Relaxed structures: Fm-3m ZrN(100) on P-4m2 HgCdTe2(001) [zincblende (100)]

4 cells of ZrN(100) on 2 of HgCdTe2(001), with [01-1] along [110]; the film is strained by +0.6% and +0.6% in the plane and +0.0% along its normal. The learned potential PET-MAD placed the film on the substrate, for up to three pairs of terminations. DFT then relaxed up to 6 Å on each side of the interface, with the rest of the substrate held and the rest of the film rigid, and the same atoms of each slab alone.

The interface (8 Cd, 8 Hg, 24 N, 16 Te and 24 Zr atoms), relaxed in r2SCAN+rVV10:
80
Lattice="4.6089 4.6089 0 -4.6089 4.6089 0 0 0 51.2" pbc="T T F"
Hg 0.001 0.001 6.767
Te -0.002 2.632 6.886
Te 0.002 6.585 6.875
Cd -2.3 6.905 8.576
Cd 2.303 6.905 8.579
Te -2.317 4.601 10.21
Te 2.315 4.601 10.211
Hg 0 0 11.858
Hg 0 4.609 11.858
Te 0 2.304 13.504
Te 0 6.913 13.504
Cd -2.305 2.304 15.135
Cd 2.305 2.304 15.135
Te -2.304 4.609 16.767
Te 2.304 4.609 16.767
Hg 0 0 18.413
Hg 0 4.609 18.413
Te 0 2.304 20.059
Te 0 6.913 20.059
Cd -2.305 2.304 21.69
Cd 2.305 2.304 21.69
Te -2.304 4.609 23.322
Te 2.304 4.609 23.322
Hg 0 0 24.968
Hg 0 4.609 24.968
Te 0.006 2.307 26.595
Te 0.005 6.885 26.624
Cd -2.351 6.849 28.263
Cd 2.361 6.844 28.261
Te -2.607 4.514 29.886
Te 2.658 4.513 29.885
Hg 0.021 6.071 30.194
N -2.272 2.302 32.948
Zr -2.272 4.6 32.853
Zr 2.313 4.603 32.853
N -2.295 6.911 32.949
Zr 0.019 6.949 32.926
Zr 0.022 2.286 32.966
N -4.588 4.609 32.977
N 0.021 4.573 32.974
N 0.021 2.298 35.108
N -2.281 4.602 35.109
N 2.323 4.603 35.109
N 0.021 6.904 35.125
Zr -2.292 2.297 35.209
Zr -4.588 4.595 35.215
Zr 0.021 4.611 35.207
Zr -2.275 6.906 35.209
N -2.283 2.295 37.475
Zr 0.021 2.295 37.475
N -4.588 4.599 37.475
Zr -2.283 4.599 37.475
N 0.021 4.599 37.475
Zr 2.325 4.599 37.475
N -2.283 6.904 37.475
Zr 0.021 6.904 37.475
Zr -2.283 2.295 39.766
N 0.021 2.295 39.766
Zr -4.588 4.599 39.766
N -2.283 4.599 39.766
Zr 0.021 4.599 39.766
N 2.325 4.599 39.766
Zr -2.283 6.904 39.766
N 0.021 6.904 39.766
Zr 0.02 2.294 42.038
Zr -2.284 4.598 42.038
Zr 2.325 4.598 42.038
Zr 0.02 6.903 42.038
N -2.283 2.293 42.071
N -4.588 4.598 42.071
N 0.021 4.598 42.071
N -2.283 6.902 42.071
Zr -2.283 2.294 44.217
Zr -4.588 4.598 44.217
Zr 0.021 4.598 44.217
Zr -2.283 6.903 44.217
N 0.022 2.294 44.413
N -2.283 4.598 44.413
N 2.326 4.598 44.413
N 0.022 6.903 44.413

The strained slab of Fm-3m ZrN(100) alone (24 N and 24 Zr atoms), relaxed in r2SCAN+rVV10:
48
Lattice="4.6089 4.6089 0 -4.6089 4.6089 0 0 0 25.6" pbc="T T F"
N 0.025 4.569 7.046
N -2.279 6.873 7.046
N 2.33 6.873 7.046
N 0.025 9.177 7.046
Zr 0.025 2.264 7.212
Zr -2.279 4.569 7.212
Zr 2.33 4.568 7.212
Zr 0.025 6.873 7.212
N 0.025 2.264 9.354
N -2.279 4.569 9.354
Zr 0.025 4.569 9.405
N 2.33 4.569 9.354
Zr -2.279 6.873 9.405
N 0.025 6.873 9.354
Zr 2.33 6.873 9.405
Zr 0.025 9.178 9.405
Zr 0.026 2.264 11.655
Zr -2.279 4.569 11.655
N 0.026 4.569 11.655
Zr 2.33 4.569 11.655
N -2.279 6.873 11.655
Zr 0.025 6.873 11.655
N 2.33 6.873 11.655
N 0.026 9.178 11.655
N 0.026 2.264 13.946
N -2.279 4.569 13.946
Zr 0.026 4.569 13.946
N 2.33 4.569 13.946
Zr -2.279 6.873 13.946
N 0.025 6.873 13.946
Zr 2.33 6.873 13.946
Zr 0.026 9.178 13.946
Zr 0.024 2.263 16.218
Zr -2.28 4.568 16.218
Zr 2.329 4.568 16.218
Zr 0.024 6.872 16.218
N 0.026 4.567 16.251
N -2.279 6.872 16.251
N 2.33 6.872 16.251
N 0.026 9.176 16.251
Zr 0.026 4.568 18.397
Zr -2.279 6.873 18.397
Zr 2.33 6.873 18.397
Zr 0.026 9.177 18.397
N 0.026 2.264 18.593
N -2.278 4.568 18.593
N 2.331 4.568 18.593
N 0.026 6.872 18.593
